Relaxed structures: I-42m Zr3GeO8(001) on Pca21 HfO2(100)

1 cell of Zr3GeO8(001) on 1 of HfO2(100), with [100] along [010]; the film is strained by +0.6% and +0.1% in the plane and −0.1% along its normal. The learned potential PET-MAD placed the film on the substrate, for up to three pairs of terminations. DFT then relaxed up to 6 Å on each side of the interface, with the rest of the substrate held and the rest of the film rigid, and the same atoms of each slab alone.

The strained slab of I-42m Zr3GeO8(001) alone (4 Ge, 32 O and 12 Zr atoms), relaxed in r2SCAN+rVV10:
48
Lattice="5.0147 0 0 0 5.0371 0 0 0 33.6" pbc="T T F"
O 2.547 1.119 6.752
O 4.87 3.825 6.752
Zr 3.709 2.472 7.691
Zr 1.202 4.991 7.698
O 0.198 1.467 8.579
O 2.203 3.475 8.579
O 2.628 1.031 9.411
O 4.785 3.911 9.411
Zr 1.199 2.471 10.294
Ge 3.707 4.989 10.315
O 4.787 1.03 11.226
O 2.626 3.911 11.226
O 2.183 1.487 11.974
O 0.215 3.455 11.975
Zr 3.704 2.473 12.918
Zr 1.196 4.992 12.911
O 4.684 0.941 13.864
O 2.723 4.005 13.864
O 2.253 1.393 14.589
O 0.139 3.554 14.589
Ge 1.196 2.475 15.527
Zr 3.704 4.994 15.526
O 0.113 1.42 16.466
O 2.275 3.533 16.466
O 2.717 0.941 17.19
O 4.686 4.014 17.191
Zr 3.704 2.474 18.136
Zr 1.196 4.992 18.143
O 0.215 1.487 19.089
O 2.177 3.46 19.089
O 2.646 1.036 19.814
O 4.76 3.912 19.814
Zr 1.196 2.475 20.751
Ge 3.704 4.993 20.752
O 4.783 1.015 21.69
O 2.621 3.938 21.691
O 0.218 3.447 22.449
O 2.174 1.506 22.45
Zr 3.706 2.472 23.389
Zr 1.199 4.992 23.365
O 4.675 0.921 24.263
O 2.738 4.024 24.263
O 2.285 1.39 25.198
O 0.112 3.554 25.199
Zr 3.706 4.992 25.926
Ge 1.199 2.473 26.158
O 0.037 1.299 26.858
O 2.362 3.643 26.86

The interface (4 Ge, 14 Hf, 60 O and 12 Zr atoms), relaxed in r2SCAN+rVV10:
90
Lattice="5.0147 0 0 0 5.0371 0 0 0 51.84" pbc="T T F"
O 0.015 3.817 6.601
O 2.463 1.127 6.786
Hf 1.203 2.534 7.535
Hf 3.792 4.989 7.716
O 2.72 3.434 8.403
O 0.083 1.286 8.652
O 0.11 3.794 9.19
O 2.738 0.844 9.529
Hf 3.818 2.518 10.125
Hf 1.179 5.009 10.45
O 2.18 3.27 11.022
O 4.831 1.26 11.442
O 4.823 3.772 11.749
O 2.146 0.694 12.237
Hf 1.165 2.522 12.755
Hf 3.849 0.003 13.096
O 2.869 3.213 13.614
O 0.203 1.261 14.152
O 0.203 3.779 14.311
O 2.869 0.694 14.848
Hf 3.849 2.522 15.366
Hf 1.165 0.003 15.707
O 2.146 3.213 16.226
O 4.812 1.261 16.763
O 4.812 3.779 16.922
O 2.146 0.694 17.459
Hf 1.165 2.522 17.978
Hf 3.849 0.003 18.319
O 2.869 3.213 18.837
O 0.204 1.254 19.35
O 0.199 3.771 19.574
O 2.858 0.72 20.061
Hf 3.855 2.512 20.611
Hf 1.175 0.007 20.93
O 2.213 3.278 21.524
O 4.844 1.248 21.92
O 4.862 3.774 22.257
O 2.177 0.778 22.653
Hf 1.222 2.526 23.278
Hf 3.82 0.02 23.536
O 2.833 3.343 24.246
O 4.914 1.476 24.441
O 0.261 3.952 24.956
O 2.563 0.863 25.185
Zr 3.826 2.419 25.998
Ge 1.33 4.932 26.004
O 2.351 3.8 26.914
O 0.295 0.972 26.958
O 4.829 3.423 27.627
O 2.887 1.433 27.698
Zr 1.348 2.43 28.598
Zr 3.874 4.947 28.621
O 2.333 3.959 29.545
O 0.367 0.903 29.567
O 2.795 1.351 30.296
O 4.921 3.503 30.273
Ge 3.865 2.429 31.216
Zr 1.357 4.947 31.215
O 4.944 1.371 32.154
O 2.782 3.484 32.155
O 2.34 0.89 32.879
O 0.37 3.963 32.879
Zr 1.357 2.43 33.824
Zr 3.865 4.949 33.832
O 4.845 1.444 34.778
O 2.884 3.417 34.778
O 2.414 0.992 35.503
O 0.3 3.868 35.503
Zr 3.865 2.429 36.44
Ge 1.357 4.948 36.441
O 0.274 0.965 37.38
O 2.436 3.889 37.379
O 2.878 1.444 38.103
O 4.847 3.409 38.104
Zr 3.865 4.949 39.049
Zr 1.357 2.43 39.057
O 0.376 0.898 40.002
O 2.338 3.962 40.002
O 2.79 1.346 40.744
O 4.941 3.514 40.744
Ge 3.865 2.429 41.655
Zr 1.359 4.947 41.679
O 4.949 1.357 42.562
O 2.785 3.502 42.566
O 2.367 0.913 43.389
O 0.355 3.942 43.39
Zr 1.361 2.429 44.27
Zr 3.869 4.947 44.283
O 0.022 1.257 45.231
O 2.694 3.605 45.232

The strained slab of I-42m Zr3GeO8(001) alone (4 Ge, 32 O and 12 Zr atoms), relaxed in r2SCAN+rVV10:
48
Lattice="5.0147 0 0 0 5.0371 0 0 0 33.6" pbc="T T F"
O 2.628 1.239 6.747
O 0.302 3.927 6.752
Ge 1.464 0.062 7.437
Zr 3.964 2.573 7.676
O 0.395 1.153 8.402
O 2.566 4.038 8.396
O 4.917 3.518 9.341
O 2.989 1.595 9.362
Zr 1.353 2.433 10.238
Zr 3.836 4.991 10.22
O 0.383 0.902 11.147
O 2.342 3.979 11.149
O 2.795 1.35 11.931
O 4.94 3.503 11.931
Ge 3.865 2.43 12.845
Zr 1.358 4.948 12.844
O 4.944 1.371 13.783
O 2.782 3.485 13.784
O 2.34 0.891 14.508
O 0.371 3.964 14.507
Zr 1.358 2.431 15.453
Zr 3.865 4.95 15.461
O 4.846 1.444 16.406
O 2.885 3.418 16.406
O 2.414 0.993 17.132
O 0.3 3.868 17.131
Zr 3.866 2.429 18.069
Ge 1.358 4.948 18.069
O 0.275 0.966 19.008
O 2.437 3.89 19.008
O 2.879 1.445 19.732
O 4.848 3.409 19.733
Zr 1.358 2.431 20.685
Zr 3.865 4.949 20.678
O 0.377 0.899 21.631
O 2.338 3.963 21.631
O 2.791 1.347 22.372
O 4.942 3.515 22.373
Ge 3.866 2.43 23.284
Zr 1.359 4.948 23.308
O 4.949 1.357 24.191
O 2.786 3.503 24.194
O 2.368 0.914 25.018
O 0.356 3.942 25.019
Zr 1.362 2.429 25.899
Zr 3.87 4.948 25.911
O 0.023 1.258 26.859
O 2.695 3.606 26.86
